Relaxed surfaces of Al2Cr4O9 (P321)

Miller indices refer to the conventional cell with roughly a = 4.9 Å, c = 13.4 Å. A slab's termination, or an adsorbate's site, needn't be the most stable one. Unless it was free, the lattice is the bulk crystal's, which may come from another functional.

A (0001) slab (4 Al, 8 Cr and 18 O atoms), relaxed in r2SCAN with the first 10 atoms held:
30
Lattice="4.8695 0 0 -2.4348 4.2172 0 0 0 27.2958" pbc="T T F"
Cr 0 2.811 11.437
O 1.682 0.106 12.406
O 3.937 1.404 12.406
O 1.685 2.707 12.406
Cr 0 0 13.388
Cr 2.435 1.406 13.735
O 3.363 0 14.715
O 0.753 1.305 14.715
O -1.682 2.913 14.715
Cr 0 2.811 15.696
O -0.734 1.369 7.986
Al 2.435 1.406 7.951
O 1.616 2.897 7.986
O -0.883 4.168 7.986
Al 0 2.811 8.812
Al 0 0 9.074
O 0.729 1.479 10.085
O -1.518 2.846 10.085
O 0.789 4.109 10.085
Cr 2.435 1.406 11.091
Cr 0 0 16.029
O -0.77 1.482 17.029
O 1.537 2.809 17.029
O -0.766 4.143 17.029
Cr 2.435 1.406 18.119
Cr 0 2.811 18.298
O 3.181 0.042 19.319
O 0.88 1.442 19.319
O 3.243 2.734 19.319
Al 0 0 19.42

A (01-12) slab (12 Al, 24 Cr and 54 O atoms), relaxed in r2SCAN:
90
Lattice="4.8695 0 0 0 15.9342 0 0 0 23.7786" pbc="T T F"
O 0.764 5.073 7.148
O 1.669 2.344 7.207
O 1.663 7.817 7.166
O 0.732 10.555 7.253
O 1.662 13.101 7.412
O 0.819 15.613 7.382
Cr 2.325 4.122 7.622
Cr 0.102 6.846 7.606
Cr 0.103 1.417 7.687
Cr 2.322 9.579 7.652
Al 0.146 12.246 7.796
Al 2.308 14.765 7.827
O 3.928 3.02 8.202
O 3.357 5.732 8.158
O 3.937 8.443 8.184
O 3.379 0.27 8.257
O 3.408 11.177 8.277
O 3.927 13.69 8.318
Cr 4.847 4.602 8.887
Cr 2.453 7.304 8.895
Cr 2.441 1.893 8.954
Cr 4.86 9.976 8.969
Al 2.463 12.553 9.063
Al 4.856 15.143 9.064
O 1.678 3.719 9.38
O 0.749 6.424 9.36
O 1.694 9.109 9.405
O 0.691 1.051 9.478
O 0.809 11.779 9.479
O 1.676 14.404 9.543
O 4.106 4.596 10.723
O 3.183 7.291 10.748
O 3.216 1.888 10.827
O 4.116 9.973 10.804
O 3.158 12.664 10.774
O 4.114 15.25 10.8
Al 4.858 1.12 11.187
Cr 2.444 3.706 11.177
Cr 4.857 6.406 11.166
Cr 2.44 9.093 11.218
Al 2.434 14.49 11.201
Cr 0.001 11.784 11.257
O 0.946 2.555 11.841
O 1.506 5.282 11.841
O 1.475 0 11.889
O 0.919 7.967 11.889
O 1.506 10.653 11.938
O 0.946 13.38 11.938
Cr 0.002 4.151 12.522
Al 2.435 1.445 12.577
Cr 2.44 6.842 12.56
Cr 4.856 9.529 12.613
Cr 2.444 12.228 12.601
Al 4.858 14.815 12.592
O 4.114 0.684 12.979
O 3.159 3.27 13.005
O 4.116 5.961 12.974
O 3.183 8.644 13.031
O 3.216 14.047 12.951
O 4.106 11.339 13.055
O 1.676 1.53 14.236
O 0.809 4.156 14.299
O 0.691 14.884 14.3
O 1.695 6.825 14.374
O 0.749 9.511 14.419
O 1.678 12.215 14.399
Al 4.857 0.792 14.715
Al 2.463 3.381 14.716
Cr 4.86 5.958 14.81
Cr 2.441 14.041 14.824
Cr 2.453 8.631 14.883
Cr 4.846 11.333 14.891
O 3.927 2.244 15.46
O 3.408 4.758 15.502
O 3.379 15.664 15.521
O 3.937 7.492 15.594
O 3.357 10.203 15.62
O 3.928 12.914 15.577
Al 2.308 1.169 15.952
Al 0.146 3.688 15.982
Cr 2.323 6.356 16.126
Cr 0.103 14.518 16.091
Cr 0.102 9.088 16.173
Cr 2.325 11.812 16.157
O 0.82 0.321 16.396
O 1.663 2.833 16.367
O 0.732 5.38 16.526
O 1.663 8.117 16.612
O 0.764 10.861 16.631
O 1.669 13.591 16.571

A (01-13) slab (16 Al, 32 Cr and 72 O atoms), relaxed in r2SCAN with the first 50 atoms held:
120
Lattice="4.8695 0 0 -2.4348 18.5154 0 0 0 28.0592" pbc="T T F"
O 0.946 3.268 11.628
Al 2.435 7.319 11.63
O 3.143 9.182 11.682
O 0.753 15.57 11.748
Cr 0 17.431 11.793
O 1.502 0.591 12.148
Al 0 4.8 12.063
O -0.745 6.645 12.103
O 1.685 12.926 12.302
Cr 2.435 14.785 12.344
Cr 2.435 2.261 12.513
O 3.216 4.106 12.524
O -1.506 16.462 12.701
O 0.781 10.301 12.878
Cr 0 12.147 12.888
O 4.12 1.482 13.1
Cr 2.435 18.138 13.057
O 1.69 7.763 13.298
Al 2.435 9.608 13.339
O -0.933 13.816 13.254
Cr 0 15.492 13.608
O 0.708 5.226 13.72
O 0.753 17.353 13.653
Al 0 7.088 13.772
O 3.38 11.14 13.774
O -0.945 8.645 14.24
Cr 2.435 12.841 14.164
O 1.682 14.703 14.201
O 1.682 2.586 14.28
Cr 2.435 4.448 14.317
O 3.38 6.15 14.707
Al 0 10.201 14.709
O 0.708 12.064 14.761
O -1.682 18.452 14.827
Cr 0 1.797 14.873
Al 2.435 7.682 15.142
O 3.937 3.473 15.227
O 1.69 9.526 15.183
O -0.749 15.807 15.381
Cr 0 17.667 15.423
Cr 0 5.143 15.592
O 0.781 6.988 15.603
O 3.363 0.828 15.78
O -1.654 13.183 15.957
Cr 2.435 15.028 15.968
Cr 2.435 2.504 16.136
O 1.685 4.364 16.179
O 1.502 16.698 16.333
O -0.745 10.645 16.377
Al 0 12.489 16.418
O 1.441 1.923 6.951
Al 0.019 1.231 7.583
O -1.785 17.976 7.629
O 3.957 2.804 7.942
O -0.785 15.37 8.138
Cr -0.153 17.226 8.211
O 3.317 0.395 8.367
Al 2.351 2.169 8.393
O 3.188 12.712 8.681
Cr 2.521 14.551 8.768
O 1.478 16.221 9.007
O 1.641 3.786 9.119
O -0.746 10.058 9.227
Al -0.062 3.393 9.336
Cr -0.107 11.891 9.307
Cr 2.354 17.927 9.383
O 0.706 1.387 9.466
O 0.912 13.56 9.548
O 3.265 7.45 9.847
Cr 2.557 9.235 9.846
Cr 0 15.261 9.92
O -0.788 17.139 10.029
O 1.508 10.903 10.088
O 4.156 4.909 10.198
Al -0.078 6.755 10.386
Cr 2.41 12.595 10.469
O 3.339 2.495 10.563
O 0.964 8.233 10.617
O -1.692 14.465 10.575
Al 2.431 4.227 10.668
Cr 0.022 9.954 11.024
O 1.467 5.783 11.132
O -0.753 11.814 11.117
O 1.655 18.226 11.209
Cr 0.004 1.52 11.279
O 0.764 1.724 16.731
Cr -2.421 18.408 16.71
O 3.126 8.104 16.806
Al 2.413 9.948 16.916
O 0.989 13.987 16.908
Cr 0.014 15.717 17.239
O -0.799 17.522 17.342
O 4.127 5.505 17.355
O 1.476 11.526 17.393
Cr 0.019 7.36 17.455
Al 2.54 13.001 17.644
O 3.208 2.862 17.895
O 0.944 9.087 17.879
O -1.74 14.878 17.932
Cr 2.424 4.723 17.997
Al -0.132 10.578 18.11
O -0.783 12.318 18.198
O 1.507 6.408 18.375
O 4.144 0.182 18.491
Cr 0.049 2.078 18.569
Cr 2.546 8.046 18.651
O 3.244 9.824 18.665
O 0.932 3.782 18.911
O 0.747 16.033 18.957
Al 2.444 16.089 19.024
Cr -0.096 5.432 19.167
O -0.74 7.259 19.256
Cr 0.005 17.91 19.293
O 1.564 1.168 19.487
Cr 2.556 2.816 19.711
O 3.19 4.661 19.792
O -1.563 17.069 20.084
Cr 4.774 0.259 20.343
O 4.154 2.092 20.351
O 0.834 18.013 20.931

A (01-11) slab (12 Al, 24 Cr and 54 O atoms), relaxed in r2SCAN with the first 34 atoms held:
90
Lattice="4.8695 0 0 -2.4348 14.1614 0 0 0 26.748" pbc="T T F"
O 0.781 3.34 11.166
Al 2.435 2.515 11.28
Cr 2.435 11.676 11.367
O -0.749 10.719 11.556
O 3.925 1.256 11.673
O 1.685 5.954 11.789
Cr 0 4.997 11.978
Al 0 14.158 12.065
O -1.654 13.333 12.179
O 3.38 3.706 12.337
O 0.753 8.576 12.44
Cr 2.435 7.61 12.635
Al 0 2.453 12.771
O 1.69 1.64 12.904
O -0.933 6.342 13.033
O 1.682 11.2 13.099
Cr 0 10.232 13.29
Cr 2.435 5.068 13.428
O 0.708 4.108 13.628
O -1.506 8.964 13.685
O 0.708 13.821 13.743
Cr 2.435 12.861 13.943
Cr 0 7.697 14.081
O 1.682 6.729 14.272
O -0.933 11.587 14.338
O 4.125 2.127 14.467
Al 2.435 1.314 14.599
Cr 2.435 10.319 14.735
O 0.753 9.353 14.931
O 0.946 0.062 15.034
O 3.216 4.596 15.192
Al 0 3.771 15.306
Cr 0 12.932 15.393
O 1.685 11.975 15.582
O 3.137 1.971 7.203
O 0.999 0.056 7.537
Al -0.184 1.389 7.67
O -0.76 4.692 7.782
Cr 2.536 3.717 8.032
O 0.929 12.013 8.119
O 0.943 2.518 8.338
Al 2.312 12.972 8.296
O 3.186 7.324 8.415
Cr -0.107 6.344 8.632
Al 2.249 1.09 8.662
O 1.513 5.106 8.929
O 3.941 0.384 9.007
O -0.747 9.916 9.067
Cr 2.534 8.948 9.288
Cr 0.002 3.898 9.416
O 3.159 2.913 9.628
O 0.917 7.721 9.575
Cr 0.066 11.541 9.772
O -1.662 12.605 9.752
Cr 2.408 6.472 10.006
O -0.749 5.517 10.246
O 1.539 10.313 10.292
O 1.633 0.891 10.414
Al 4.847 0.04 10.68
Cr 0.002 9.088 10.671
O 3.178 8.097 10.891
O 0.957 12.969 11.013
O 1.452 2.493 15.721
O -0.734 7.228 15.825
Al 0 1.253 16.013
Cr 2.448 6.217 16.027
O 3.251 0.397 16.223
O 0.922 4.973 16.366
O -1.655 9.833 16.47
Cr 0.049 8.844 16.717
O 4.024 2.836 16.894
Al 2.337 3.772 17.022
O 1.533 7.589 17.135
O -0.701 12.49 17.171
Cr 2.471 11.453 17.336
Cr -0.091 6.342 17.403
O 3.194 5.343 17.605
O 0.801 0.842 17.759
O 0.963 10.218 17.787
Cr 2.572 8.968 18.065
Cr 0.14 14.154 18.051
O -0.736 7.969 18.294
Al 0.006 2.455 18.386
O 1.562 12.812 18.41
O 1.432 3.359 18.514
Cr -0.05 11.595 18.737
O -1.627 10.612 18.934
O 3.718 1.308 19.198
Cr -2.272 14.064 19.276
O -0.656 13.237 19.643
